Relaxed structures: Fd-3m LaRh2(110) on Fm-3m Cu(110)

2 cells of LaRh2(110) on 9 of Cu(110), with [001] along [1-1-4]; the film is strained by −0.7% and −0.7% in the plane and +0.9% along its normal. The learned potential PET-MAD placed the film on the substrate, for up to three pairs of terminations. DFT then relaxed up to 6 Å on each side of the interface, with the rest of the substrate held and the rest of the film rigid, and the same atoms of each slab alone.

The interface (90 Cu, 20 La and 40 Rh atoms), relaxed in r2SCAN+rVV10:
150
Lattice="2.5239 7.1388 0 -10.0957 3.5694 0 0 0 38.4" pbc="T T F"
Cu -3.782 1.783 6.848
Cu -1.258 1.783 6.848
Cu -8.83 5.352 6.848
Cu -6.306 5.352 6.848
Cu -3.782 5.352 6.848
Cu -1.258 5.352 6.848
Cu 1.266 5.352 6.848
Cu -6.306 8.921 6.848
Cu -3.782 8.921 6.848
Cu -10.092 3.568 7.984
Cu -7.568 3.568 7.984
Cu -5.044 3.568 7.984
Cu -2.52 3.568 7.984
Cu 0.004 3.568 7.984
Cu -7.568 7.137 7.984
Cu -5.044 7.137 7.984
Cu -2.52 7.137 7.984
Cu 0.004 7.137 7.984
Cu -3.781 1.785 9.281
Cu -1.257 1.785 9.281
Cu -8.829 5.354 9.281
Cu -6.305 5.354 9.281
Cu -3.781 5.354 9.281
Cu -1.257 5.354 9.281
Cu 1.267 5.354 9.281
Cu -6.305 8.924 9.281
Cu -3.781 8.924 9.281
Cu -10.094 3.569 10.516
Cu -7.57 3.569 10.516
Cu -5.046 3.569 10.516
Cu -2.523 3.569 10.516
Cu 0.001 3.569 10.516
Cu -7.57 7.139 10.516
Cu -5.046 7.139 10.516
Cu -2.523 7.139 10.516
Cu 0.001 7.139 10.516
Cu -3.786 1.785 11.754
Cu -1.262 1.785 11.754
Cu -8.834 5.354 11.754
Cu -6.31 5.354 11.754
Cu -3.786 5.354 11.754
Cu -1.262 5.354 11.754
Cu 1.262 5.354 11.754
Cu -6.31 8.924 11.754
Cu -3.786 8.923 11.754
Cu -10.087 3.57 12.984
Cu -7.566 3.566 13.024
Cu -5.05 3.57 13.04
Cu -2.534 3.572 13.024
Cu -0.013 3.569 12.983
Cu -7.561 7.131 13.019
Cu -5.041 7.13 13.042
Cu -2.535 7.147 13.041
Cu -0.015 7.146 13.018
Cu 1.258 5.354 14.199
Cu -3.807 1.775 14.323
Cu -1.279 1.773 14.254
Cu -8.825 5.365 14.254
Cu -6.298 5.364 14.324
Cu -3.791 5.367 14.323
Cu -1.285 5.377 14.279
Cu -6.296 8.901 14.28
Cu -3.79 8.91 14.323
Cu -0.033 3.577 15.434
Cu -7.551 10.7 15.435
Cu -7.539 3.583 15.518
Cu -2.569 3.555 15.517
Cu -5.054 3.569 15.567
Cu -7.564 7.136 15.56
Cu -5.049 7.129 15.622
Cu -2.536 7.149 15.621
Cu -0.021 7.142 15.559
Cu 1.253 5.355 16.587
Cu -1.252 1.772 16.727
Cu -8.86 5.368 16.727
Cu -1.341 5.341 16.787
Cu -6.247 8.936 16.79
Cu -3.759 1.675 16.944
Cu -3.815 5.38 16.893
Cu -6.353 5.463 16.942
Cu -3.773 8.896 16.893
Cu 0.112 3.58 17.859
Cu 2.394 7.129 17.858
Cu -2.43 3.414 17.952
Cu -5.058 3.569 18.009
Cu -7.684 3.726 17.953
Cu -5.113 7.123 18.28
Cu -2.478 7.151 18.279
Cu 0.083 5.928 18.582
Cu -7.678 8.35 18.583
Rh -1.966 1.134 19.211
Rh -8.15 6.005 19.213
Rh -3.407 5.053 19.423
Rh -4.188 9.222 19.422
La -4.087 2.149 20.54
La -6.032 4.987 20.541
La -0.845 3.326 20.62
La -9.274 3.81 20.621
Rh -1.299 6.326 20.636
Rh -6.297 7.949 20.636
Rh 1.249 5.353 20.758
Rh -3.799 7.138 20.845
Rh -3.114 4.896 22.07
Rh -8.202 6.68 22.073
Rh 0.605 7.596 22.073
Rh -4.483 9.38 22.07
Rh -0.012 1.783 23.387
Rh -2.527 2.68 23.401
Rh -5.06 3.568 23.356
Rh -7.594 4.458 23.402
La -0.327 4.921 23.416
La -5.384 6.639 23.398
La -2.213 7.637 23.399
La -7.269 9.354 23.417
Rh -3.167 4.907 24.758
Rh -8.215 6.691 24.758
Rh 0.618 7.585 24.758
Rh -4.43 9.369 24.758
La -4.116 2.221 26.119
La -0.955 3.129 26.119
La -9.164 4.005 26.119
La -6.003 4.914 26.119
Rh 1.251 5.355 26.118
Rh -1.272 6.24 26.119
Rh -3.797 7.14 26.118
Rh -6.32 8.025 26.119
Rh -3.176 4.881 27.49
Rh -8.224 6.665 27.49
Rh 0.629 7.606 27.495
Rh -4.418 9.391 27.495
La -2.214 7.601 28.749
La -7.262 9.385 28.749
La -0.334 4.885 28.752
La -5.382 6.669 28.752
Rh -0.009 1.781 28.919
Rh -2.531 2.676 28.913
Rh -5.057 3.566 28.919
Rh -7.579 4.461 28.913
Rh -3.163 4.896 30.215
Rh -8.211 6.681 30.215
Rh 0.623 7.59 30.216
Rh -4.425 9.375 30.216
Rh 1.28 5.352 31.391
Rh -1.255 6.22 31.398
Rh -3.768 7.137 31.391
Rh -6.302 8.004 31.398
La -4.215 1.95 31.59
La -0.856 3.429 31.62
La -9.263 3.735 31.59
La -5.904 5.213 31.62

The strained slab of Fd-3m LaRh2(110) alone (20 La and 40 Rh atoms), relaxed in r2SCAN+rVV10:
60
Lattice="2.5239 7.1388 0 -10.0957 3.5694 0 0 0 25.6" pbc="T T F"
Rh -3.211 4.779 6.748
Rh -8.261 6.564 6.748
Rh 0.661 7.709 6.747
Rh -4.384 9.493 6.747
La -4.176 2.068 7.491
La -0.909 3.281 7.496
La -9.224 3.856 7.502
La -5.957 5.062 7.505
Rh 1.243 5.352 8.016
Rh -1.278 6.246 8.016
Rh -3.805 7.137 8.016
Rh -6.326 8.031 8.016
Rh -3.186 4.864 9.305
Rh -8.234 6.649 9.305
Rh 0.63 7.626 9.306
Rh -4.418 9.411 9.306
Rh -0.015 1.784 10.579
Rh -2.54 2.676 10.578
Rh -5.063 3.569 10.579
Rh -7.588 4.461 10.579
La -0.347 4.861 10.556
La -5.394 6.647 10.558
La -2.207 7.63 10.556
La -7.256 9.413 10.558
Rh -3.17 4.907 11.979
Rh -8.217 6.691 11.979
Rh 0.615 7.584 11.979
Rh -4.433 9.369 11.979
La -4.119 2.221 13.34
La -0.958 3.129 13.34
La -9.167 4.005 13.34
La -6.006 4.914 13.34
Rh 1.248 5.355 13.339
Rh -1.274 6.24 13.34
Rh -3.8 7.14 13.339
Rh -6.322 8.025 13.34
Rh -3.179 4.88 14.711
Rh -8.227 6.665 14.711
Rh 0.627 7.606 14.716
Rh -4.421 9.391 14.716
La -0.336 4.885 15.973
La -5.384 6.669 15.973
La -2.216 7.601 15.97
La -7.264 9.385 15.97
Rh -0.012 1.781 16.14
Rh -2.534 2.676 16.134
Rh -5.059 3.566 16.14
Rh -7.582 4.461 16.134
Rh -3.165 4.896 17.436
Rh -8.213 6.68 17.436
Rh 0.62 7.59 17.437
Rh -4.428 9.375 17.437
Rh 1.277 5.352 18.612
Rh -1.257 6.22 18.619
Rh -3.771 7.137 18.612
Rh -6.305 8.004 18.619
La -4.217 1.95 18.811
La -0.858 3.428 18.841
La -9.265 3.735 18.811
La -5.906 5.213 18.841

The interface (90 Cu, 20 La and 40 Rh atoms), relaxed in r2SCAN+rVV10:
150
Lattice="2.5239 7.1388 0 -10.0957 3.5694 0 0 0 40.32" pbc="T T F"
Cu -3.782 1.783 7.451
Cu -1.258 1.783 7.451
Cu -8.83 5.352 7.451
Cu -6.306 5.352 7.451
Cu -3.782 5.352 7.451
Cu -1.258 5.352 7.451
Cu 1.266 5.352 7.451
Cu -6.306 8.921 7.451
Cu -3.782 8.921 7.451
Cu -10.092 3.568 8.586
Cu -7.568 3.568 8.586
Cu -5.044 3.568 8.586
Cu -2.52 3.568 8.586
Cu 0.004 3.568 8.586
Cu -7.568 7.137 8.586
Cu -5.044 7.137 8.586
Cu -2.52 7.137 8.586
Cu 0.004 7.137 8.586
Cu -3.781 1.785 9.883
Cu -1.257 1.785 9.883
Cu -8.829 5.354 9.883
Cu -6.305 5.354 9.883
Cu -3.781 5.354 9.883
Cu -1.257 5.354 9.883
Cu 1.267 5.354 9.883
Cu -6.305 8.924 9.883
Cu -3.781 8.924 9.883
Cu -10.094 3.569 11.118
Cu -7.57 3.569 11.118
Cu -5.046 3.569 11.118
Cu -2.523 3.569 11.118
Cu 0.001 3.569 11.118
Cu -7.57 7.139 11.118
Cu -5.046 7.139 11.118
Cu -2.523 7.139 11.118
Cu 0.001 7.139 11.118
Cu -3.786 1.785 12.357
Cu -1.262 1.785 12.357
Cu -8.834 5.354 12.357
Cu -6.31 5.354 12.357
Cu -3.786 5.354 12.357
Cu -1.262 5.354 12.357
Cu 1.262 5.354 12.357
Cu -6.31 8.924 12.357
Cu -3.786 8.923 12.357
Cu 0.002 0.004 13.613
Cu -7.572 3.581 13.611
Cu -5.054 3.571 13.621
Cu -2.534 3.572 13.598
Cu -0.006 3.573 13.625
Cu -7.574 7.139 13.625
Cu -5.047 7.147 13.632
Cu -2.526 7.137 13.627
Cu 0.006 7.131 13.617
Cu -3.796 1.767 14.873
Cu -1.272 1.794 14.87
Cu 1.267 5.337 14.889
Cu -8.842 5.393 14.914
Cu -6.31 5.393 14.896
Cu -3.803 5.368 14.876
Cu -1.265 5.351 14.875
Cu -6.303 8.919 14.866
Cu -3.783 8.919 14.911
Cu -10.084 3.592 16.072
Cu -7.57 3.623 16.064
Cu -5.085 3.586 16.119
Cu -2.564 3.57 16.059
Cu 0.017 7.101 16.119
Cu -0.026 3.575 16.17
Cu -2.522 7.101 16.161
Cu -7.569 7.168 16.174
Cu -5.023 7.165 16.185
Cu -3.819 1.708 17.344
Cu -6.255 8.968 17.343
Cu -1.273 1.794 17.379
Cu -1.294 5.257 17.412
Cu 1.247 5.306 17.437
Cu -3.814 5.356 17.416
Cu -6.288 5.512 17.472
Cu -3.768 8.879 17.5
Cu -8.875 5.598 17.607
Cu -0.05 0.1 18.439
Cu -7.477 3.737 18.405
Cu -2.531 3.445 18.468
Cu -5.023 3.602 18.542
Cu -0.046 6.994 18.557
Cu -2.557 6.922 18.7
Cu -7.502 7.363 18.759
Cu -5.02 7.173 18.857
Cu -0.108 3.855 19.142
Rh -6.266 9.472 19.841
Rh -3.915 1.648 19.9
Rh 1.504 5.025 20.806
Rh -0.949 6.049 20.784
La -1.322 1.078 20.94
La -8.168 5.433 20.895
La -6.329 2.514 21.039
La -3.151 4.165 21.039
Rh -3.55 6.875 21.081
Rh -6.212 7.367 21.184
Rh -0.337 3.708 22.224
Rh -6.736 9.794 22.38
Rh -5.351 5.385 22.521
Rh -1.566 8.032 22.472
Rh 0.271 1.386 23.63
Rh -2.236 2.313 23.685
Rh -7.311 4.028 23.694
La 0.624 6.303 23.655
Rh -4.772 3.121 23.772
La -2.507 5.419 23.849
La -7.69 7.117 23.758
La -4.482 8.075 23.841
Rh -0.338 3.61 25.06
Rh -5.42 5.342 25.141
Rh -1.563 8.053 25.102
Rh -6.693 9.841 25.062
La -1.297 0.91 26.46
La -6.344 2.695 26.46
La -3.183 3.603 26.459
Rh 1.548 4.929 26.459
La -8.231 5.388 26.459
Rh -0.977 5.829 26.459
Rh -3.5 6.714 26.459
Rh -6.025 7.614 26.459
Rh -0.356 3.575 27.827
Rh -5.404 5.36 27.827
Rh -1.598 8.084 27.777
Rh -6.646 9.869 27.777
La -2.572 5.343 29.134
La -7.62 7.128 29.134
Rh 0.277 1.359 29.246
Rh -2.235 2.248 29.249
Rh -4.771 3.144 29.246
Rh -7.283 4.033 29.249
La 0.62 6.343 29.19
La -4.428 8.127 29.19
Rh -1.616 8.034 30.433
Rh -6.664 9.819 30.433
Rh -0.355 3.56 30.575
Rh -5.402 5.345 30.575
Rh 1.54 4.934 31.738
Rh -0.977 5.812 31.737
Rh -3.508 6.719 31.738
Rh -6.025 7.597 31.737
La -3.126 3.781 32.027
La -8.174 5.566 32.027
La -1.396 0.638 32.265
La -6.444 2.423 32.265
Rh -1.518 8.277 32.951
Rh -6.566 10.061 32.951

The strained slab of Fd-3m LaRh2(110) alone (20 La and 40 Rh atoms), relaxed in r2SCAN+rVV10:
60
Lattice="2.5239 7.1388 0 -10.0957 3.5694 0 0 0 26.88" pbc="T T F"
Rh -1.52 8.308 6.901
Rh -6.578 10.098 6.901
La -1.399 0.661 7.638
La -6.466 2.389 7.599
La -3.171 3.751 7.976
La -8.171 5.518 7.975
Rh 1.552 4.99 8.181
Rh -0.97 5.88 8.185
Rh -3.49 6.771 8.179
Rh -6.025 7.665 8.181
Rh -0.36 3.591 9.322
Rh -5.41 5.374 9.322
Rh -1.6 8.117 9.459
Rh -6.65 9.902 9.459
Rh 0.287 1.41 10.677
Rh -2.235 2.302 10.676
Rh -4.763 3.193 10.68
Rh -7.283 4.084 10.68
La 0.624 6.373 10.735
La -4.424 8.158 10.736
La -2.554 5.409 10.761
La -7.607 7.195 10.761
Rh -0.349 3.627 12.065
Rh -5.396 5.413 12.065
Rh -1.606 8.1 12.092
Rh -6.656 9.886 12.092
La -1.293 0.954 13.454
La -6.341 2.739 13.454
La -3.18 3.647 13.454
Rh 1.552 4.974 13.454
La -8.227 5.432 13.454
Rh -0.974 5.873 13.453
Rh -3.496 6.758 13.454
Rh -6.022 7.658 13.453
Rh -0.352 3.619 14.822
Rh -5.4 5.404 14.822
Rh -1.594 8.128 14.771
Rh -6.642 9.913 14.771
La -2.569 5.387 16.128
La -7.616 7.172 16.128
Rh 0.281 1.403 16.24
Rh -2.231 2.292 16.243
Rh -4.767 3.188 16.24
Rh -7.279 4.077 16.243
La 0.624 6.387 16.184
La -4.424 8.171 16.184
Rh -1.613 8.078 17.427
Rh -6.66 9.863 17.427
Rh -0.351 3.605 17.569
Rh -5.399 5.389 17.569
Rh 1.544 4.979 18.732
Rh -0.974 5.857 18.731
Rh -3.504 6.763 18.732
Rh -6.021 7.641 18.731
La -3.122 3.825 19.021
La -8.17 5.61 19.021
La -1.393 0.682 19.259
La -6.441 2.467 19.259
Rh -1.514 8.321 19.945
Rh -6.562 10.105 19.945

The interface (90 Cu, 20 La and 40 Rh atoms), relaxed in r2SCAN+rVV10:
150
Lattice="2.5239 7.1388 0 -10.0957 3.5694 0 0 0 38.4" pbc="T T F"
Cu -3.782 1.783 6.618
Cu -1.258 1.783 6.618
Cu -8.83 5.352 6.618
Cu -6.306 5.352 6.618
Cu -3.782 5.352 6.618
Cu -1.258 5.352 6.618
Cu 1.266 5.352 6.618
Cu -6.306 8.921 6.618
Cu -3.782 8.921 6.618
Cu -10.092 3.568 7.753
Cu -7.568 3.568 7.753
Cu -5.044 3.568 7.753
Cu -2.52 3.568 7.753
Cu 0.004 3.568 7.753
Cu -7.568 7.137 7.753
Cu -5.044 7.137 7.753
Cu -2.52 7.137 7.753
Cu 0.004 7.137 7.753
Cu -3.781 1.785 9.05
Cu -1.257 1.785 9.05
Cu -8.829 5.354 9.05
Cu -6.305 5.354 9.05
Cu -3.781 5.354 9.05
Cu -1.257 5.354 9.05
Cu 1.267 5.354 9.05
Cu -6.305 8.924 9.05
Cu -3.781 8.924 9.05
Cu -10.094 3.569 10.285
Cu -7.57 3.569 10.285
Cu -5.046 3.569 10.285
Cu -2.523 3.569 10.285
Cu 0.001 3.569 10.285
Cu -7.57 7.139 10.285
Cu -5.046 7.139 10.285
Cu -2.523 7.139 10.285
Cu 0.001 7.139 10.285
Cu -3.786 1.785 11.524
Cu -1.262 1.785 11.524
Cu -8.834 5.354 11.524
Cu -6.31 5.354 11.524
Cu -3.786 5.354 11.524
Cu -1.262 5.354 11.524
Cu 1.262 5.354 11.524
Cu -6.31 8.924 11.524
Cu -3.786 8.923 11.524
Cu -7.574 3.566 12.817
Cu -5.061 3.571 12.79
Cu -2.53 3.574 12.785
Cu 0.005 3.566 12.785
Cu -7.56 7.138 12.79
Cu -5.046 7.143 12.816
Cu -2.529 7.147 12.764
Cu -0.001 7.139 12.761
Cu -7.568 10.701 12.763
Cu -3.791 1.806 14.041
Cu -1.261 1.799 14.027
Cu -1.265 5.341 14.027
Cu 1.266 5.335 14.04
Cu -8.825 5.359 14.045
Cu -3.796 5.351 14.046
Cu -6.31 5.355 14.074
Cu -6.294 8.913 14.09
Cu -3.803 8.937 14.091
Cu -0.001 7.14 15.208
Cu 2.51 7.128 15.206
Cu -2.512 7.152 15.208
Cu -5.073 3.576 15.302
Cu -2.527 3.565 15.304
Cu 0 3.576 15.303
Cu -7.549 7.134 15.3
Cu -7.609 3.569 15.401
Cu -5.012 7.142 15.4
Cu -3.725 5.347 16.545
Cu -8.898 5.366 16.544
Cu -1.277 1.822 16.558
Cu -3.818 1.87 16.604
Cu -1.25 5.321 16.558
Cu 1.291 5.272 16.599
Cu -6.311 5.357 16.585
Cu -6.254 8.825 16.723
Cu -3.843 9.027 16.726
Cu 0.001 7.14 17.568
Cu -2.53 7.202 17.554
Cu -7.569 10.647 17.551
Cu -5.048 3.761 17.76
Cu -7.574 6.955 17.758
Cu -2.527 3.544 17.856
Cu 0.001 3.6 17.854
Cu -7.738 3.801 18.087
Cu -4.885 6.921 18.083
Rh -6.31 5.363 19.55
Rh -3.833 4.483 19.85
La -1.013 0.926 19.917
La -5.834 2.084 19.892
La -1.5 6.249 19.925
Rh -8.783 6.257 19.858
La -6.79 8.643 19.89
Rh -1.261 3.585 20.069
Rh -8.106 4.031 21.071
Rh -4.514 6.702 21.071
Rh -3.239 2.311 21.277
Rh 0.714 4.86 21.28
La -5.394 4.018 22.537
La -7.226 6.72 22.542
Rh 0.001 7.156 22.524
Rh -2.548 7.97 22.528
Rh -5.048 8.938 22.506
Rh -7.547 9.907 22.527
La -0.297 2.233 22.717
La -2.228 4.934 22.718
Rh -8.155 4.072 23.841
Rh -4.465 6.665 23.84
Rh -3.195 2.225 23.912
Rh 0.67 4.946 23.912
La -0.942 0.468 25.272
La -5.99 2.253 25.272
Rh -1.259 3.58 25.272
Rh -3.784 4.479 25.271
Rh -6.307 5.364 25.272
Rh -8.832 6.264 25.271
La -1.579 6.699 25.272
La -6.627 8.483 25.272
Rh -3.155 2.247 26.631
Rh -8.203 4.031 26.631
Rh 0.632 4.923 26.631
Rh -4.416 6.708 26.631
La -2.189 4.99 28.05
La -7.237 6.775 28.05
Rh 0 7.154 28.039
Rh -2.521 8.044 28.041
Rh -5.048 8.938 28.039
Rh -7.569 9.829 28.041
La -0.343 2.178 28.052
La -5.391 3.962 28.052
Rh -3.167 2.201 29.329
Rh -8.215 3.986 29.329
Rh 0.645 4.966 29.324
Rh -4.403 6.751 29.324
Rh -1.26 3.585 30.601
Rh -3.789 4.475 30.601
Rh -6.308 5.37 30.601
Rh -8.837 6.26 30.601
La -0.886 0.648 31.16
La -5.934 2.433 31.16
La -1.647 6.519 31.16
La -6.695 8.304 31.16
Rh -3.18 2.159 31.854
Rh -8.228 3.944 31.854
Rh 0.669 5.014 31.853
Rh -4.379 6.799 31.853

The strained slab of Fd-3m LaRh2(110) alone (20 La and 40 Rh atoms), relaxed in r2SCAN+rVV10:
60
Lattice="2.5239 7.1388 0 -10.0957 3.5694 0 0 0 25.6" pbc="T T F"
La -1.072 0.842 6.803
La -6.127 2.618 6.812
La -1.897 6.528 6.824
La -6.955 8.311 6.819
Rh 0.833 2.61 7.025
Rh -1.541 3.932 7.031
Rh -4.214 4.399 7.029
Rh -6.587 5.718 7.03
Rh -3.217 2.225 8.161
Rh -8.261 4.008 8.16
Rh 0.603 4.99 8.163
Rh -4.445 6.776 8.164
Rh 0.018 7.178 9.485
Rh -2.521 8.03 9.49
Rh -5.031 8.962 9.488
Rh -7.569 9.816 9.488
La -0.33 2.235 9.667
La -5.376 4.021 9.667
La -2.209 4.949 9.666
La -7.257 6.735 9.667
Rh -3.161 2.242 10.883
Rh -8.209 4.028 10.883
Rh 0.632 4.942 10.881
Rh -4.416 6.726 10.882
La -0.943 0.475 12.282
La -5.991 2.26 12.282
Rh -1.259 3.587 12.282
Rh -3.785 4.486 12.282
Rh -6.307 5.371 12.282
Rh -8.833 6.271 12.282
La -1.58 6.706 12.283
La -6.628 8.49 12.283
Rh -3.156 2.254 13.641
Rh -8.204 4.038 13.641
Rh 0.631 4.93 13.641
Rh -4.417 6.715 13.641
Rh -0.001 7.161 15.05
Rh -5.049 8.945 15.05
La -0.343 2.185 15.062
La -5.391 3.969 15.062
La -2.19 4.997 15.06
La -7.238 6.782 15.06
Rh -2.522 8.051 15.051
Rh -7.57 9.836 15.051
Rh -3.168 2.208 16.34
Rh -8.216 3.993 16.34
Rh 0.644 4.973 16.335
Rh -4.404 6.758 16.335
Rh -1.261 3.592 17.612
Rh -3.79 4.482 17.611
Rh -6.309 5.376 17.612
Rh -8.838 6.267 17.611
La -0.886 0.655 18.171
La -5.934 2.44 18.171
La -1.648 6.526 18.171
La -6.696 8.31 18.171
Rh -3.18 2.166 18.865
Rh -8.228 3.95 18.865
Rh 0.669 5.021 18.863
Rh -4.379 6.806 18.863
